Relaxed surfaces of CaY5Ag6 (Cmmm)

Miller indices refer to the conventional cell with roughly a = 5.2 Å, b = 15.5 Å, c = 7.3 Å. A slab's termination, or an adsorbate's site, needn't be the most stable one. Unless it was free, the lattice is the bulk crystal's, which may come from another functional.

A (010) slab (6 Ag, 1 Ca and 5 Y atoms), relaxed in r2SCAN with the first 4 atoms held:
12
Lattice="5.1267 0 0 0 7.2857 0 0 0 20.4388" pbc="T T F"
Y 2.563 0 10.238
Ag 0 1.843 10.172
Y 2.563 3.643 10.232
Ag 0 5.442 10.172
Y 0 0 7.652
Y 0 3.643 7.675
Ag 2.563 1.809 7.863
Ag 2.563 5.477 7.863
Ag 2.563 1.899 12.591
Ag 2.563 5.386 12.591
Y 0 3.643 12.7
Ca 0 0 12.902

A (010) slab with H2O added as an adsorbate (6 Ag, 1 Ca, 2 H, 1 O and 5 Y atoms), relaxed in r2SCAN with the first 8 atoms held:
15
Lattice="5.1267 0 0 0 7.2857 0 0 0 20.4388" pbc="T T F"
Ca 0 0 6.286
Y 0 3.643 6.489
Ag 2.563 1.899 6.597
Ag 2.563 5.386 6.597
Y 2.563 0 8.951
Ag 0 1.843 9.016
Y 2.563 3.643 8.957
Ag 0 5.442 9.016
Ag 2.536 1.845 11.331
Ag 2.535 5.442 11.332
Y 5.125 3.643 11.514
Y 0 0.001 11.66
H 3.595 0.763 13.802
H 3.585 6.514 13.779
O 4.193 7.277 13.862

A (010) slab with H2O added as an adsorbate (6 Ag, 1 Ca, 2 H, 1 O and 5 Y atoms), relaxed in r2SCAN with the first 8 atoms held:
15
Lattice="5.1267 0 0 0 7.2857 0 0 0 20.4388" pbc="T T F"
Ca 0 0 6.286
Y 0 3.643 6.489
Ag 2.563 1.899 6.597
Ag 2.563 5.386 6.597
Y 2.563 0 8.951
Ag 0 1.843 9.016
Y 2.563 3.643 8.957
Ag 0 5.442 9.016
Ag 2.635 1.807 11.249
Ag 2.586 5.481 11.354
Y 0.015 0.008 11.579
Y 0.014 3.641 11.554
O 0.274 1.844 13.345
H 1.229 1.844 13.595
H 4.835 1.854 14.137

A (010) slab with H2O added as an adsorbate (6 Ag, 1 Ca, 2 H, 1 O and 5 Y atoms), relaxed in r2SCAN with the first 8 atoms held:
15
Lattice="5.1267 0 0 0 7.2857 0 0 0 20.4388" pbc="T T F"
Y 0 0 6.402
Y 0 3.643 6.425
Ag 2.563 1.809 6.613
Ag 2.563 5.477 6.613
Ag 0 1.843 8.922
Ag 0 5.442 8.922
Y 2.563 0 8.988
Y 2.563 3.643 8.982
Ag 2.508 1.851 11.329
Ag 2.509 5.434 11.33
Ca 5.105 0 11.63
Y 5.103 3.642 11.567
H 3.585 2.876 13.719
H 3.59 4.402 13.728
O 4.196 3.637 13.798

A (010) slab with NH3 added as an adsorbate (6 Ag, 1 Ca, 3 H, 1 N and 5 Y atoms), relaxed in r2SCAN with the first 8 atoms held:
16
Lattice="5.1267 0 0 0 7.2857 0 0 0 20.4388" pbc="T T F"
Ca 0 0 6.286
Y 0 3.643 6.489
Ag 2.563 1.899 6.597
Ag 2.563 5.386 6.597
Y 2.563 0 8.951
Ag 0 1.843 9.016
Y 2.563 3.643 8.957
Ag 0 5.442 9.016
Ag 2.549 1.827 11.346
Ag 2.549 5.459 11.346
Y 0.003 3.643 11.498
Y 5.124 0 11.665
N 4.639 0 14.09
H 4.067 0.821 14.273
H 4.067 6.464 14.273
H 0.297 0 14.734

A (010) slab with NH3 added as an adsorbate (6 Ag, 1 Ca, 3 H, 1 N and 5 Y atoms), relaxed in r2SCAN with the first 8 atoms held:
16
Lattice="5.1267 0 0 0 7.2857 0 0 0 20.4388" pbc="T T F"
Y 0 0 6.402
Y 0 3.643 6.425
Ag 2.563 1.809 6.613
Ag 2.563 5.477 6.613
Ag 0 1.843 8.922
Ag 0 5.442 8.922
Y 2.563 0 8.988
Y 2.563 3.643 8.982
Ag 2.538 1.877 11.345
Ag 2.538 5.408 11.345
Ca 5.121 0 11.605
Y 5.114 3.643 11.57
N 4.681 3.643 14.015
H 4.113 2.824 14.22
H 4.113 4.462 14.22
H 0.36 3.643 14.633
